Relaxed structures from a DFT study of a free-standing 0.44 nm diameter [110] nanowire of Rh (Fm-3m); 3 atoms per repeat

They can include metastable forms, forms that only their symmetry keeps from distorting, and reference structures, such as a clean host or a free molecule. Many lattices were held, and may come from another functional.

A wire (3 Rh atoms), relaxed in PBEsol:
3
Lattice="2.6902 0 0 0 14 0 0 -7 12.1244" pbc="T F F"
Rh 0 2.546 5.388
Rh 1.345 4.666 5.425
Rh 1.345 3.288 7.373

A wire (3 Rh atoms), relaxed in r2SCAN:
3
Lattice="2.6902 0 0 0 14 0 0 -7 12.1244" pbc="T F F"
Rh 0 2.542 5.384
Rh 1.345 4.672 5.421
Rh 1.345 3.286 7.381

A wire (3 Rh atoms, net moment 3.2 μB), relaxed in r2SCAN:
3
Lattice="2.6902 0 0 0 14 0 0 -7 12.1244" pbc="T F F"
Rh 0 2.509 5.361
Rh 1.345 4.69 5.432
Rh 1.345 3.302 7.394
